Relaxed structures: Cmcm Zr3AlN(001) on P21/c ZrO2(110)

4 cells of Zr3AlN(001) on 2 of ZrO2(110), with [310] along [1-10]; the film is strained by +4.4% and −4.3% in the plane and +0.2% along its normal. The learned potential PET-MAD placed the film on the substrate, for up to three pairs of terminations. DFT then relaxed up to 6 Å on each side of the interface, with the rest of the substrate held and the rest of the film rigid, and the same atoms of each slab alone.

The interface (12 Al, 12 N, 80 O and 76 Zr atoms), relaxed in r2SCAN+rVV10:
180
Lattice="-0.8306 7.2795 0 -10.6364 0 0 0 0 43.2" pbc="T T F"
O -7.856 4.173 6.56
O -2.538 4.173 6.56
O -10.375 4.269 6.615
O -5.057 4.269 6.615
O -7.554 7.166 6.69
O -2.236 7.166 6.69
O -9.332 0.494 6.896
O -4.014 0.494 6.896
Zr -9.202 2.585 6.933
Zr -3.884 2.585 6.933
Zr -9.099 5.926 7.061
Zr -3.781 5.926 7.061
O -10.879 2.266 8.055
O -5.561 2.266 8.055
Zr -6.532 4.085 8.188
Zr -1.214 4.085 8.188
Zr -5.697 0.221 8.341
Zr -0.379 0.221 8.341
O -8.201 2.708 8.584
O -2.883 2.708 8.584
O -10.58 5.817 8.651
O -5.261 5.817 8.651
O -7.942 5.721 8.767
O -2.624 5.721 8.767
O -6.898 0.65 10.114
O -1.58 0.65 10.114
O -9.55 0.74 10.195
O -4.232 0.74 10.195
O -6.539 3.644 10.285
O -1.221 3.644 10.285
Zr -9.193 6.253 10.426
Zr -3.875 6.253 10.426
Zr -8.265 2.401 10.63
Zr -2.947 2.401 10.63
O -9.199 4.216 10.869
O -3.881 4.216 10.869
O -10.942 5.966 11.598
O -5.623 5.966 11.598
Zr -5.677 0.512 11.907
Zr -0.359 0.512 11.907
Zr -10.941 3.964 12.1
Zr -5.623 3.964 12.1
O -8.283 6.591 12.206
O -2.964 6.591 12.206
O -9.709 2.185 12.314
O -4.391 2.185 12.314
O -7.05 2.24 12.367
O -1.732 2.24 12.367
O -6.909 4.419 13.761
O -1.591 4.419 13.761
O -9.568 4.474 13.814
O -4.25 4.474 13.814
O -5.676 0.068 13.922
O -0.358 0.068 13.922
Zr -8.336 2.695 14.028
Zr -3.018 2.695 14.028
Zr -8.282 6.147 14.221
Zr -2.963 6.147 14.221
O -8.335 0.693 14.53
O -3.017 0.693 14.53
O -10.111 2.43 15.236
O -4.793 2.43 15.236
Zr -10.995 4.255 15.545
Zr -5.677 4.255 15.545
Zr -10.11 0.428 15.738
Zr -4.792 0.428 15.738
O -7.452 3.055 15.844
O -2.134 3.055 15.844
O -9.709 5.928 15.953
O -4.391 5.928 15.953
O -7.05 5.983 16.006
O -1.732 5.983 16.006
O -6.079 0.883 17.399
O -0.76 0.883 17.399
O -8.738 0.938 17.452
O -3.419 0.938 17.452
O -10.995 3.811 17.56
O -5.676 3.811 17.56
Zr -8.336 6.438 17.667
Zr -3.018 6.438 17.667
Zr -7.451 2.611 17.859
Zr -2.133 2.611 17.859
O -8.335 4.436 18.168
O -3.017 4.436 18.168
O -10.179 6.167 18.81
O -4.825 6.15 18.795
Zr -10.179 0.744 19.135
Zr -4.841 0.697 19.194
Zr -4.767 4.159 19.342
Zr -10.121 4.194 19.389
O -7.509 6.856 19.505
O -2.249 6.879 19.536
O -8.874 2.394 19.561
O -6.188 2.446 19.625
O -3.532 2.364 19.67
O -0.909 2.482 19.701
O -6.077 4.699 20.895
O -8.749 4.723 21.009
O -10.165 0.237 21.074
O -3.393 4.643 21.108
O -0.787 4.653 21.071
O -4.753 0.139 21.158
Zr -7.483 2.978 21.222
Zr -2.143 2.949 21.426
Zr -7.449 6.327 21.523
Zr -2.094 6.373 21.544
O -7.313 0.98 21.857
O -2.021 1.017 22.236
O -9.293 2.628 22.346
Zr -4.878 4.609 22.714
Zr -9.149 0.674 22.77
O -4.062 2.681 22.85
Zr -10.15 4.389 22.862
Zr -4.031 0.561 23.046
O -6.821 3.686 22.985
O -8.937 6.101 23.185
O -1.339 3.491 23.308
O -3.554 6.129 23.255
O -0.834 6.496 23.271
O -6.299 6.272 23.408
Zr -1.403 0.441 24.667
Zr -7.292 4.378 24.89
Zr -4.547 2.675 25.093
N -9.497 4.045 25.124
Zr -10.213 6.234 25.137
N -3.697 0.503 25.225
Zr -6.072 0.256 25.541
N -6.731 2.374 25.468
Zr -1.198 3.819 25.514
N -1.819 5.873 25.585
Zr -4 5.656 25.721
Zr -8.923 2.006 25.791
Zr -3.524 0.836 27.509
Al -0.685 1.804 27.473
Al -6.4 5.488 27.503
Al -3.435 3.592 27.606
Zr -9.301 4.449 27.556
Al -9.147 7.217 27.616
Zr -6.337 2.679 27.663
Zr -1.403 6.304 27.68
Zr -6.09 0.192 29.445
Zr -8.977 2.004 29.43
Zr -1.207 3.815 29.449
Zr -4.071 5.654 29.428
N -3.843 0.466 29.841
N -6.709 2.286 29.841
N -9.576 4.106 29.841
N -1.806 5.925 29.841
Zr -1.548 0.729 30.223
Zr -4.415 2.548 30.223
Zr -7.281 4.368 30.223
Zr -10.148 6.188 30.223
Zr -4.182 0.068 32.088
Al -9.909 0.96 32.067
Zr -7.049 1.888 32.088
Al -2.14 2.78 32.067
Zr -9.916 3.708 32.088
Al -5.006 4.599 32.067
Zr -2.146 5.528 32.088
Al -7.873 6.419 32.067
Zr -1.549 0.745 33.939
Zr -4.416 2.565 33.939
Zr -7.283 4.385 33.939
Zr -10.149 6.205 33.939
N -3.83 0.482 34.295
N -6.697 2.302 34.295
N -9.563 4.122 34.295
N -1.794 5.942 34.295
Zr -6.134 0.191 34.702
Zr -9.001 2.011 34.702
Zr -1.232 3.831 34.702
Zr -4.098 5.651 34.702
Zr -3.486 0.822 36.431
Zr -6.352 2.642 36.431
Zr -9.219 4.462 36.431
Zr -1.449 6.282 36.431
Al -8.392 0.024 36.664
Al -0.623 1.843 36.664
Al -3.489 3.663 36.664
Al -6.356 5.483 36.664

The strained slab of Cmcm Zr3AlN(001) alone (12 Al, 12 N and 36 Zr atoms), relaxed in r2SCAN+rVV10:
60
Lattice="-0.8306 7.2795 0 -10.6364 0 0 0 0 25.6" pbc="T T F"
Zr -1.611 0.697 6.975
Zr -4.478 2.517 6.975
Zr -7.345 4.337 6.975
Zr -10.212 6.156 6.975
N -3.836 0.475 7.212
N -6.703 2.295 7.212
N -9.569 4.115 7.212
N -1.8 5.935 7.212
Zr -6.108 0.167 7.681
Zr -8.975 1.986 7.681
Zr -1.206 3.806 7.681
Zr -4.072 5.626 7.681
Zr -3.518 0.776 9.538
Al -0.651 1.735 9.504
Zr -6.385 2.596 9.538
Al -3.518 3.555 9.504
Zr -9.252 4.416 9.538
Al -6.385 5.375 9.504
Zr -1.482 6.236 9.538
Al -9.252 7.194 9.504
Zr -6.144 0.115 11.393
Zr -9.011 1.935 11.393
Zr -1.241 3.754 11.393
Zr -4.108 5.574 11.393
N -3.879 0.392 11.777
N -6.746 2.212 11.777
N -9.613 4.032 11.777
N -1.843 5.851 11.777
Zr -1.584 0.654 12.16
Zr -4.451 2.474 12.16
Zr -7.318 4.294 12.16
Zr -10.184 6.114 12.16
Al -9.946 0.886 14.003
Zr -7.086 1.814 14.025
Al -2.176 2.705 14.003
Zr -9.953 3.634 14.025
Al -5.043 4.525 14.003
Zr -2.183 5.454 14.025
Al -7.91 6.345 14.003
Zr -5.05 7.274 14.025
Zr -1.586 0.671 15.876
Zr -4.452 2.491 15.876
Zr -7.319 4.311 15.876
Zr -10.186 6.131 15.876
N -3.866 0.408 16.232
N -6.733 2.228 16.232
N -9.6 4.048 16.232
N -1.83 5.868 16.232
Zr -6.171 0.117 16.638
Zr -9.038 1.937 16.638
Zr -1.268 3.757 16.638
Zr -4.135 5.577 16.638
Zr -3.522 0.749 18.368
Zr -6.389 2.568 18.368
Zr -9.255 4.388 18.368
Zr -1.486 6.208 18.368
Al -0.659 1.77 18.6
Al -3.526 3.589 18.6
Al -6.393 5.409 18.6
Al -9.259 7.229 18.6

The interface (12 Al, 12 N, 80 O and 76 Zr atoms), relaxed in r2SCAN+rVV10:
180
Lattice="-0.8306 7.2795 0 -10.6364 0 0 0 0 43.2" pbc="T T F"
O -7.856 4.173 6.534
O -2.538 4.173 6.534
O -10.375 4.269 6.588
O -5.057 4.269 6.588
O -7.554 7.166 6.664
O -2.236 7.166 6.664
O -9.332 0.494 6.87
O -4.014 0.494 6.87
Zr -9.202 2.585 6.907
Zr -3.884 2.585 6.907
Zr -9.099 5.926 7.034
Zr -3.781 5.926 7.034
O -10.879 2.266 8.028
O -5.561 2.266 8.028
Zr -6.532 4.085 8.161
Zr -1.214 4.085 8.161
Zr -5.697 0.221 8.315
Zr -0.379 0.221 8.315
O -8.201 2.708 8.558
O -2.883 2.708 8.558
O -10.58 5.817 8.624
O -5.261 5.817 8.624
O -7.942 5.721 8.74
O -2.624 5.721 8.74
O -6.898 0.65 10.088
O -1.58 0.65 10.088
O -9.55 0.74 10.169
O -4.232 0.74 10.169
O -6.539 3.644 10.258
O -1.221 3.644 10.258
Zr -9.193 6.253 10.399
Zr -3.875 6.253 10.399
Zr -8.265 2.401 10.603
Zr -2.947 2.401 10.603
O -9.199 4.216 10.842
O -3.881 4.216 10.842
O -10.942 5.966 11.572
O -5.623 5.966 11.572
Zr -5.677 0.512 11.88
Zr -0.359 0.512 11.88
Zr -10.941 3.964 12.073
Zr -5.623 3.964 12.073
O -8.283 6.591 12.179
O -2.964 6.591 12.179
O -9.709 2.185 12.288
O -7.05 2.24 12.341
O -4.391 2.185 12.288
O -1.732 2.24 12.341
O -6.909 4.419 13.734
O -1.591 4.419 13.734
O -9.568 4.474 13.787
O -4.25 4.474 13.787
O -5.676 0.068 13.896
O -0.358 0.068 13.896
Zr -8.336 2.695 14.002
Zr -3.018 2.695 14.002
Zr -8.282 6.147 14.194
Zr -2.963 6.147 14.194
O -8.335 0.693 14.503
O -3.017 0.693 14.503
O -10.111 2.43 15.21
O -4.793 2.43 15.21
Zr -10.995 4.255 15.518
Zr -5.677 4.255 15.518
Zr -10.11 0.428 15.711
Zr -4.792 0.428 15.711
O -7.452 3.055 15.818
O -2.134 3.055 15.818
O -9.709 5.928 15.926
O -4.391 5.928 15.926
O -7.05 5.983 15.979
O -1.732 5.983 15.979
O -8.738 0.938 17.425
O -6.079 0.883 17.372
O -3.419 0.938 17.425
O -0.76 0.883 17.372
O -10.995 3.811 17.534
O -5.676 3.811 17.534
Zr -8.336 6.438 17.64
Zr -3.018 6.438 17.64
Zr -7.451 2.611 17.833
Zr -2.133 2.611 17.833
O -8.335 4.436 18.142
O -3.017 4.436 18.142
O -10.148 6.16 18.782
O -4.823 6.175 18.818
Zr -4.878 0.723 19.123
Zr -10.156 0.695 19.193
Zr -10.083 4.163 19.307
Zr -4.807 4.19 19.355
O -8.854 2.377 19.543
O -7.513 6.828 19.483
O -2.182 6.836 19.51
O -3.561 2.393 19.611
O -6.22 2.468 19.62
O -0.893 2.467 19.627
O -0.786 4.685 20.891
O -8.711 4.722 20.972
O -6.066 4.651 21
O -4.916 0.307 21.101
O -3.47 4.65 21.094
O -10.075 0.176 21.183
Zr -2.176 2.981 21.234
Zr -7.496 2.925 21.281
Zr -7.475 6.363 21.545
Zr -2.018 6.376 21.54
O -2.051 1.031 21.838
O -7.43 0.959 21.908
O -9.423 2.625 22.23
Zr -10.172 4.431 22.606
Zr -3.85 0.536 22.764
Zr -4.839 4.511 22.822
O -4.056 2.59 22.914
O -1.591 3.801 23.04
Zr -9.198 0.71 23.117
O -6.784 3.602 23.137
O -8.972 6.026 23.181
O -6.04 6.219 23.235
O -3.427 6.177 23.207
O -0.843 6.448 23.473
Al -1.878 4.027 24.816
Al -5.788 6.593 25.106
Zr -2.219 7.144 25.085
Zr -4.346 2.133 25.197
Al -10.079 2.844 25.231
Zr -7.233 3.708 25.18
Al -7.136 0.924 25.309
Zr -9.909 5.687 25.29
Zr -4.585 4.451 26.893
Zr -9.475 0.787 26.99
Zr -1.701 2.531 27.083
Zr -7.478 6.197 27.217
N -1.145 0.448 27.311
N -3.994 2.329 27.431
N -6.863 4.11 27.459
N -9.73 5.928 27.493
Zr -3.405 0.194 27.692
Zr -1.354 5.665 27.693
Zr -6.222 2.068 27.832
Zr -9.128 3.824 27.831
Zr -0.821 0.821 29.647
Al -3.644 5.458 29.619
Al -8.58 1.782 29.68
Zr -3.646 2.678 29.657
Al -0.79 3.619 29.662
Zr -6.494 4.501 29.692
Zr -9.421 6.31 29.688
Al -6.501 7.272 29.699
Zr -3.413 0.214 31.536
Zr -6.28 2.034 31.536
Zr -9.147 3.854 31.536
Zr -1.377 5.674 31.536
N -1.12 0.477 31.917
N -3.987 2.297 31.917
N -6.854 4.117 31.917
N -9.721 5.937 31.917
Zr -9.473 0.742 32.298
Zr -1.704 2.562 32.298
Zr -4.57 4.381 32.298
Zr -7.437 6.201 32.298
Zr -1.479 0.059 34.134
Zr -4.345 1.879 34.134
Zr -7.212 3.699 34.134
Zr -10.079 5.519 34.134
Al -7.209 0.928 34.197
Al -10.076 2.748 34.197
Al -2.306 4.568 34.197
Al -5.173 6.388 34.197
Zr -9.511 0.664 36.02
Zr -1.741 2.484 36.02
Zr -4.608 4.304 36.02
Zr -7.475 6.123 36.02
N -1.189 0.368 36.468
N -4.055 2.188 36.468
N -6.922 4.008 36.468
N -9.789 5.828 36.468
Zr -3.411 0.168 36.694
Zr -6.278 1.988 36.694
Zr -9.144 3.808 36.694
Zr -1.375 5.628 36.694

The strained slab of Cmcm Zr3AlN(001) alone (12 Al, 12 N and 36 Zr atoms), relaxed in r2SCAN+rVV10:
60
Lattice="-0.8306 7.2795 0 -10.6364 0 0 0 0 25.6" pbc="T T F"
Al -7.143 0.975 6.981
Al -10.016 2.798 6.982
Al -2.24 4.615 6.981
Al -5.112 6.437 6.982
Zr -1.451 0.17 7.2
Zr -4.317 1.991 7.199
Zr -7.185 3.81 7.2
Zr -10.05 5.631 7.199
Zr -9.456 0.795 8.934
Zr -1.687 2.615 8.936
Zr -4.553 4.435 8.934
Zr -7.42 6.254 8.936
N -1.121 0.497 9.348
N -3.988 2.317 9.348
N -6.855 4.137 9.348
N -9.722 5.957 9.348
Zr -3.373 0.233 9.712
Zr -6.239 2.054 9.712
Zr -9.106 3.873 9.712
Zr -1.337 5.693 9.712
Zr -0.777 0.876 11.577
Al -8.557 1.817 11.578
Zr -3.644 2.696 11.577
Al -0.788 3.637 11.578
Zr -6.51 4.516 11.577
Al -3.655 5.457 11.578
Zr -9.377 6.336 11.577
Al -6.521 7.277 11.578
Zr -3.403 0.238 13.441
Zr -6.27 2.058 13.441
Zr -9.136 3.878 13.441
Zr -1.367 5.698 13.441
N -1.11 0.501 13.822
N -3.977 2.321 13.822
N -6.843 4.141 13.822
N -9.71 5.961 13.822
Zr -9.463 0.766 14.203
Zr -1.694 2.586 14.203
Zr -4.56 4.405 14.203
Zr -7.427 6.225 14.203
Zr -1.468 0.083 16.039
Zr -4.335 1.903 16.039
Zr -7.202 3.723 16.039
Zr -10.069 5.543 16.039
Al -7.199 0.952 16.102
Al -10.065 2.772 16.102
Al -2.296 4.592 16.102
Al -5.162 6.412 16.102
Zr -9.501 0.688 17.925
Zr -1.731 2.508 17.925
Zr -4.598 4.327 17.925
Zr -7.465 6.147 17.925
N -1.178 0.392 18.373
N -4.045 2.212 18.373
N -6.912 4.032 18.373
N -9.779 5.852 18.373
Zr -3.401 0.192 18.599
Zr -6.267 2.012 18.599
Zr -9.134 3.832 18.599
Zr -1.364 5.651 18.599
